Relaxed structures from a DFT study of the Si adatom on Si-terminated C54 TiSi2(011)

They can include metastable forms and reference structures, such as a clean host or a free molecule. Learned potentials proposed many of the starting structures, and made any amorphous part.

A slab (Si57Ti24), relaxed in r2SCAN with the first 32 atoms held:
81
Lattice="9.5573 -5.9228 0 9.5573 5.9228 0 0 0 24" pbc="T T F"
Si 9.557 -5.202 6.5
Si 5.973 -2.241 6.5
Si 10.752 -2.241 6.5
Si 4.779 0.72 6.5
Si 9.557 0.72 6.5
Si 14.336 0.72 6.5
Si 5.973 3.682 6.5
Si 10.752 3.682 6.5
Ti 8.363 -3.169 7.462
Ti 13.141 -3.169 7.462
Ti 2.389 -0.208 7.462
Ti 7.168 -0.208 7.462
Ti 11.947 -0.208 7.462
Ti 16.725 -0.208 7.462
Ti 8.363 2.753 7.462
Ti 13.141 2.753 7.462
Si 10.752 -4.098 8.424
Si 4.779 -1.137 8.424
Si 9.557 -1.137 8.424
Si 14.336 -1.137 8.424
Si 5.973 1.825 8.424
Si 10.752 1.825 8.424
Si 15.531 1.825 8.424
Si 9.557 4.786 8.424
Si 8.363 -5.098 9.46
Si 7.168 -2.137 9.46
Si 11.947 -2.137 9.46
Si 3.584 0.824 9.46
Si 8.363 0.825 9.46
Si 13.141 0.824 9.46
Si 7.168 3.786 9.46
Si 11.947 3.786 9.46
Ti 9.545 -3.07 10.437
Ti 1.196 -0.109 10.415
Ti 5.967 -0.098 10.426
Ti 10.747 -0.085 10.412
Ti 15.537 -0.119 10.443
Ti 14.329 2.851 10.416
Ti 4.788 2.847 10.456
Ti 9.574 2.852 10.464
Si 7.173 -4.023 11.373
Si 11.938 -4.013 11.391
Si 13.136 -1.058 11.385
Si 3.577 -1.035 11.395
Si 8.361 -0.999 11.388
Si 7.184 1.892 11.433
Si 11.959 1.906 11.384
Si 8.37 4.882 11.408
Si 9.567 -5.012 12.436
Si 5.936 -2.035 12.415
Si 10.772 -2.026 12.417
Si 14.325 0.885 12.424
Si 15.535 -2.085 12.55
Si 4.794 0.93 12.468
Si 9.6 0.933 12.489
Si 10.788 3.87 12.53
Ti 8.372 -2.868 13.272
Ti 13.183 2.975 13.317
Ti 13.089 -2.951 13.369
Ti 2.381 0.035 13.411
Ti 11.983 -0.02 13.38
Ti 8.379 3.002 13.381
Ti 7.175 -0.134 13.539
Ti 16.764 -0.025 13.451
Si 15.636 2.08 14.154
Si 10.615 -3.703 14.273
Si 4.697 -0.85 14.313
Si 9.662 -0.824 14.291
Si 6.098 2.037 14.321
Si 10.945 2.096 14.349
Si 14.299 -0.949 14.435
Si 9.525 5.067 14.386
Si 13.246 1.172 15.247
Si 8.396 -4.453 15.334
Si 8.269 1.201 15.336
Si 3.062 1.478 15.43
Si 7.231 -2.276 15.623
Si 14.313 -2.888 15.949
Si 4.79 -2.785 15.898
Si 9.529 3.014 15.958
Si 1.002 0.501 16.128

A slab (Si57Ti24), relaxed in r2SCAN with the first 32 atoms held:
81
Lattice="9.5573 -5.9228 0 9.5573 5.9228 0 0 0 24" pbc="T T F"
Si 9.557 -5.202 6.5
Si 5.973 -2.241 6.5
Si 10.752 -2.241 6.5
Si 4.779 0.72 6.5
Si 9.557 0.72 6.5
Si 14.336 0.72 6.5
Si 5.973 3.682 6.5
Si 10.752 3.682 6.5
Ti 8.363 -3.169 7.462
Ti 13.141 -3.169 7.462
Ti 2.389 -0.208 7.462
Ti 7.168 -0.208 7.462
Ti 11.947 -0.208 7.462
Ti 16.725 -0.208 7.462
Ti 8.363 2.753 7.462
Ti 13.141 2.753 7.462
Si 10.752 -4.098 8.424
Si 4.779 -1.137 8.424
Si 9.557 -1.137 8.424
Si 14.336 -1.137 8.424
Si 5.973 1.825 8.424
Si 10.752 1.825 8.424
Si 15.531 1.825 8.424
Si 9.557 4.786 8.424
Si 8.363 -5.098 9.46
Si 7.168 -2.137 9.46
Si 11.947 -2.137 9.46
Si 3.584 0.824 9.46
Si 8.363 0.825 9.46
Si 13.141 0.824 9.46
Si 7.168 3.786 9.46
Si 11.947 3.786 9.46
Ti 9.55 -3.068 10.418
Ti 1.199 -0.111 10.43
Ti 5.973 -0.105 10.429
Ti 10.744 -0.099 10.418
Ti 15.525 -0.106 10.437
Ti 4.779 2.852 10.441
Ti 9.558 2.851 10.44
Ti 14.347 2.85 10.462
Si 7.18 -4.015 11.39
Si 11.951 -4.013 11.376
Si 3.592 -1.035 11.384
Si 8.358 -1.023 11.396
Si 13.138 -1.031 11.396
Si 7.168 1.906 11.403
Si 11.956 1.885 11.409
Si 8.363 4.876 11.382
Si 9.551 -5.015 12.422
Si 10.737 -2.041 12.397
Si 6.005 -2.055 12.517
Si 15.529 -2.051 12.494
Si 4.808 0.914 12.464
Si 9.584 0.94 12.471
Si 14.37 0.928 12.477
Si 10.765 3.85 12.494
Ti 8.417 -2.932 13.33
Ti 13.146 -2.925 13.318
Ti 8.358 3.01 13.338
Ti 13.149 2.999 13.331
Ti 2.386 -0.028 13.391
Ti 7.17 -0.002 13.446
Ti 16.757 -0.019 13.385
Ti 11.93 -0.069 13.458
Si 10.877 -3.835 14.209
Si 9.51 -0.847 14.309
Si 10.867 2.087 14.302
Si 15.718 2.087 14.322
Si 6.021 2.177 14.27
Si 4.707 -0.904 14.402
Si 14.336 -0.831 14.354
Si 9.519 5.035 14.387
Si 8.373 -4.715 15.269
Si 3.542 1.164 15.253
Si 12.988 1.268 15.309
Si 8.117 1.356 15.33
Si 11.918 -1.925 15.403
Si 4.764 -2.863 15.915
Si 9.52 -2.772 15.929
Si 9.525 3.102 15.919
Si 14.124 -2.795 16.031

A slab (Si57Ti24), relaxed in r2SCAN with the first 32 atoms held:
81
Lattice="9.5573 -5.9228 0 9.5573 5.9228 0 0 0 24" pbc="T T F"
Si 9.557 -5.202 6.5
Si 5.973 -2.241 6.5
Si 10.752 -2.241 6.5
Si 4.779 0.72 6.5
Si 9.557 0.72 6.5
Si 14.336 0.72 6.5
Si 5.973 3.682 6.5
Si 10.752 3.682 6.5
Ti 8.363 -3.169 7.462
Ti 13.141 -3.169 7.462
Ti 2.389 -0.208 7.462
Ti 7.168 -0.208 7.462
Ti 11.947 -0.208 7.462
Ti 16.725 -0.208 7.462
Ti 8.363 2.753 7.462
Ti 13.141 2.753 7.462
Si 10.752 -4.098 8.424
Si 4.779 -1.137 8.424
Si 9.557 -1.137 8.424
Si 14.336 -1.137 8.424
Si 5.973 1.825 8.424
Si 10.752 1.825 8.424
Si 15.531 1.825 8.424
Si 9.557 4.786 8.424
Si 8.363 -5.098 9.46
Si 7.168 -2.137 9.46
Si 11.947 -2.137 9.46
Si 3.584 0.824 9.46
Si 8.363 0.825 9.46
Si 13.141 0.824 9.46
Si 7.168 3.786 9.46
Si 11.947 3.786 9.46
Ti 9.556 -3.071 10.434
Ti 1.189 -0.111 10.423
Ti 5.973 -0.104 10.429
Ti 10.747 -0.094 10.429
Ti 15.523 -0.116 10.446
Ti 14.337 2.853 10.437
Ti 9.565 2.847 10.456
Ti 4.78 2.851 10.45
Si 7.171 -4.027 11.392
Si 11.941 -4.006 11.371
Si 3.586 -1.033 11.369
Si 8.363 -1.031 11.386
Si 13.135 -1.044 11.403
Si 7.179 1.902 11.41
Si 11.961 1.906 11.402
Si 8.354 4.877 11.39
Si 9.531 -5.027 12.421
Si 10.751 -2.008 12.441
Si 15.521 -2.07 12.513
Si 5.998 -2.044 12.452
Si 4.8 0.896 12.451
Si 9.578 0.916 12.497
Si 14.347 0.912 12.483
Si 10.77 3.876 12.478
Ti 8.378 -2.932 13.33
Ti 13.158 3.02 13.339
Ti 13.127 -2.98 13.361
Ti 2.373 -0.007 13.35
Ti 7.167 -0.044 13.412
Ti 11.94 -0.02 13.415
Ti 16.712 -0.037 13.427
Ti 8.384 3.008 13.358
Si 10.799 -3.803 14.105
Si 15.622 2.146 14.221
Si 6.109 2.085 14.281
Si 10.886 2.123 14.287
Si 9.525 -0.87 14.364
Si 14.241 -0.906 14.409
Si 4.67 -0.81 14.467
Si 9.507 5.097 14.455
Si 8.199 1.234 15.304
Si 12.993 1.278 15.301
Si 8.05 -4.675 15.364
Si 3.449 1.151 15.371
Si 14.307 -2.892 15.922
Si 4.755 -2.83 15.908
Si 9.504 3.031 15.941
Si 9.556 -3.009 15.956
Si 1.193 0.558 16.051

A slab (Si57Ti24), relaxed in r2SCAN with the first 32 atoms held:
81
Lattice="9.5573 -5.9228 0 9.5573 5.9228 0 0 0 24" pbc="T T F"
Si 9.557 -5.202 6.5
Si 5.973 -2.241 6.5
Si 10.752 -2.241 6.5
Si 4.779 0.72 6.5
Si 9.557 0.72 6.5
Si 14.336 0.72 6.5
Si 5.973 3.682 6.5
Si 10.752 3.682 6.5
Ti 8.363 -3.169 7.462
Ti 13.141 -3.169 7.462
Ti 2.389 -0.208 7.462
Ti 7.168 -0.208 7.462
Ti 11.947 -0.208 7.462
Ti 16.725 -0.208 7.462
Ti 8.363 2.753 7.462
Ti 13.141 2.753 7.462
Si 10.752 -4.098 8.424
Si 4.779 -1.137 8.424
Si 9.557 -1.137 8.424
Si 14.336 -1.137 8.424
Si 5.973 1.825 8.424
Si 10.752 1.825 8.424
Si 15.531 1.825 8.424
Si 9.557 4.786 8.424
Si 8.363 -5.098 9.46
Si 7.168 -2.137 9.46
Si 11.947 -2.137 9.46
Si 3.584 0.824 9.46
Si 8.363 0.825 9.46
Si 13.141 0.824 9.46
Si 7.168 3.786 9.46
Si 11.947 3.786 9.46
Ti 9.554 -3.059 10.432
Ti 1.185 -0.109 10.434
Ti 5.966 -0.102 10.448
Ti 10.757 -0.116 10.428
Ti 15.529 -0.112 10.439
Ti 9.544 2.844 10.424
Ti 14.332 2.854 10.438
Ti 4.793 2.853 10.455
Si 7.163 -4.006 11.389
Si 11.948 -4.022 11.394
Si 3.581 -1.033 11.39
Si 8.361 -1.033 11.382
Si 13.159 -1.031 11.369
Si 7.183 1.926 11.417
Si 11.952 1.886 11.407
Si 8.352 4.872 11.411
Si 10.767 3.849 12.315
Si 9.572 -4.969 12.443
Si 9.565 0.944 12.385
Si 10.751 -2.057 12.477
Si 5.95 -2.044 12.484
Si 15.558 -2.05 12.522
Si 4.771 0.922 12.479
Si 14.347 0.921 12.457
Ti 8.35 -2.912 13.332
Ti 13.135 -2.91 13.326
Ti 11.957 -0.04 13.348
Ti 2.351 -0.045 13.42
Ti 7.139 -0.019 13.358
Ti 16.705 0.015 13.425
Ti 13.118 2.989 13.35
Ti 8.438 2.938 13.456
Si 6.061 2.102 14.246
Si 10.862 -3.826 14.291
Si 15.597 2.163 14.259
Si 9.39 5.27 14.272
Si 4.727 -0.89 14.398
Si 9.396 -0.893 14.439
Si 14.246 -0.875 14.444
Si 11.069 3.746 14.727
Si 10.478 1.323 14.774
Si 13.032 1.199 15.251
Si 3.455 1.257 15.273
Si 8.033 -4.53 15.394
Si 8.024 1.063 15.485
Si 14.315 -2.858 15.919
Si 9.527 -2.837 15.921
Si 4.723 -2.872 15.977
Si 9.355 2.806 16.25
